Relaxed structures: Ta4RhAu3

In Ta4RhAu3, every Ta atom was replaced by Ti, V or Mn. Each began in the structure of Ta4RhAu3, and the atoms and the lattice relaxed within its symmetry.

Ta4RhAu3 (I4/mmm), relaxed in PBEsol (our DFT code):
{"group": "I4/mmm", "cell": {"a": 5.624, "c": 8.318}, "sites": [["Au", "2a", 0, 0, 0], ["Au", "4c", 0, 0.5, 0], ["Rh", "2b", 0, 0, 0.5], ["Ta", "8f", 0.25, 0.25, 0.25]]}

Ta4RhAu3 (I4/mmm), relaxed in optPBE-vdW (VASP):
{"group": "I4/mmm", "cell": {"a": 5.715, "c": 8.439}, "sites": [["Au", "2a", 0, 0, 0], ["Au", "4c", 0, 0.5, 0], ["Rh", "2b", 0, 0, 0.5], ["Ta", "8f", 0.25, 0.25, 0.25]]}

Ta4RhAu3 (I4/mmm), relaxed in HSE12 (our DFT code):
{"group": "I4/mmm", "cell": {"a": 5.646, "c": 8.361}, "sites": [["Au", "2a", 0, 0, 0], ["Au", "4c", 0, 0.5, 0], ["Rh", "2b", 0, 0, 0.5], ["Ta", "8f", 0.25, 0.25, 0.25]]}

Ti4RhAu3 (I4/mmm), relaxed in optPBE-vdW (VASP):
{"group": "I4/mmm", "cell": {"a": 5.744, "c": 7.975}, "sites": [["Au", "2b", 0, 0, 0.5], ["Au", "4c", 0, 0.5, 0], ["Rh", "2a", 0, 0, 0], ["Ti", "8f", 0.25, 0.25, 0.25]]}

Ti4RhAu3 (I4/mmm), relaxed in r2SCAN (our DFT code):
{"group": "I4/mmm", "cell": {"a": 5.684, "c": 7.932}, "sites": [["Au", "2b", 0, 0, 0.5], ["Au", "4c", 0, 0.5, 0], ["Rh", "2a", 0, 0, 0], ["Ti", "8f", 0.25, 0.25, 0.25]]}

Ti4RhAu3 (I4/mmm), relaxed in HSE06 (our DFT code):
{"group": "I4/mmm", "cell": {"a": 5.659, "c": 7.959}, "sites": [["Au", "2b", 0, 0, 0.5], ["Au", "4c", 0, 0.5, 0], ["Rh", "2a", 0, 0, 0], ["Ti", "8f", 0.25, 0.25, 0.25]]}

Ti4RhAu3 (I4/mmm), relaxed in HSE12 (our DFT code):
{"group": "I4/mmm", "cell": {"a": 5.656, "c": 7.948}, "sites": [["Au", "2b", 0, 0, 0.5], ["Au", "4c", 0, 0.5, 0], ["Rh", "2a", 0, 0, 0], ["Ti", "8f", 0.25, 0.25, 0.25]]}

V4RhAu3 (I4/mmm), relaxed in optPBE-vdW (VASP):
{"group": "I4/mmm", "cell": {"a": 5.482, "c": 8.028}, "sites": [["Au", "2a", 0, 0, 0], ["Au", "4c", 0, 0.5, 0], ["Rh", "2b", 0, 0, 0.5], ["V", "8f", 0.25, 0.25, 0.25]]}

V4RhAu3 (I4/mmm), relaxed in r2SCAN (our DFT code):
{"group": "I4/mmm", "cell": {"a": 5.423, "c": 7.966}, "sites": [["Au", "2a", 0, 0, 0], ["Au", "4c", 0, 0.5, 0], ["Rh", "2b", 0, 0, 0.5], ["V", "8f", 0.25, 0.25, 0.25]]}

V4RhAu3 (I4/mmm), relaxed in HSE06 (our DFT code) (doubtful: a missing or small moment may come from starting with too little spin, or none):
{"group": "I4/mmm", "cell": {"a": 5.396, "c": 7.97}, "sites": [["Au", "2a", 0, 0, 0], ["Au", "4c", 0, 0.5, 0], ["Rh", "2b", 0, 0, 0.5], ["V", "8f", 0.25, 0.25, 0.25]]}

V4RhAu3 (I4/mmm), relaxed in HSE12 (our DFT code) (doubtful: a missing or small moment may come from starting with too little spin, or none):
{"group": "I4/mmm", "cell": {"a": 5.385, "c": 7.976}, "sites": [["Au", "2a", 0, 0, 0], ["Au", "4c", 0, 0.5, 0], ["Rh", "2b", 0, 0, 0.5], ["V", "8f", 0.25, 0.25, 0.25]]}

Mn4RhAu3 (I4/mmm), spin-polarized, not the ground state, relaxed in r2SCAN (our DFT code) (doubtful: it relaxed to a cell whose proportions differ from the given one's by over 8%):
{"group": "I4/mmm", "cell": {"a": 6.184, "c": 6.669}, "sites": [["Au", "2b", 0, 0, 0.5], ["Au", "4c", 0, 0.5, 0], ["Mn", "8f", 0.25, 0.25, 0.25], ["Rh", "2a", 0, 0, 0]]}

V4RhAu3 (I4/mmm), held on the lattice of Ta4RhAu3, spin-polarized, relaxed in PBEsol (our DFT code):
{"group": "I4/mmm", "cell": {"a": 5.624, "c": 8.318}, "sites": [["Au", "2a", 0, 0, 0], ["Au", "4c", 0, 0.5, 0], ["Rh", "2b", 0, 0, 0.5], ["V", "8f", 0.25, 0.25, 0.25]]}

V4RhAu3 (I4/mmm), held on the lattice of Ta4RhAu3, spin-polarized, relaxed in optPBE-vdW (VASP):
{"group": "I4/mmm", "cell": {"a": 5.715, "c": 8.439}, "sites": [["Au", "2a", 0, 0, 0], ["Au", "4c", 0, 0.5, 0], ["Rh", "2b", 0, 0, 0.5], ["V", "8f", 0.25, 0.25, 0.25]]}

V4RhAu3 (I4/mmm), held on the lattice of Ta4RhAu3, spin-polarized, relaxed in r2SCAN (our DFT code) (doubtful):
{"group": "I4/mmm", "cell": {"a": 5.658, "c": 8.369}, "sites": [["Au", "2a", 0, 0, 0], ["Au", "4c", 0, 0.5, 0], ["Rh", "2b", 0, 0, 0.5], ["V", "8f", 0.25, 0.25, 0.25]]}

V4RhAu3 (I4/mmm), held on the lattice of Ta4RhAu3, spin-polarized, relaxed in HSE06 (our DFT code) (doubtful):
{"group": "I4/mmm", "cell": {"a": 5.653, "c": 8.358}, "sites": [["Au", "2a", 0, 0, 0], ["Au", "4c", 0, 0.5, 0], ["Rh", "2b", 0, 0, 0.5], ["V", "8f", 0.25, 0.25, 0.25]]}

V4RhAu3 (I4/mmm), held on the lattice of Ta4RhAu3, spin-polarized, relaxed in HSE12 (our DFT code) (doubtful):
{"group": "I4/mmm", "cell": {"a": 5.646, "c": 8.36}, "sites": [["Au", "2a", 0, 0, 0], ["Au", "4c", 0, 0.5, 0], ["Rh", "2b", 0, 0, 0.5], ["V", "8f", 0.25, 0.25, 0.25]]}
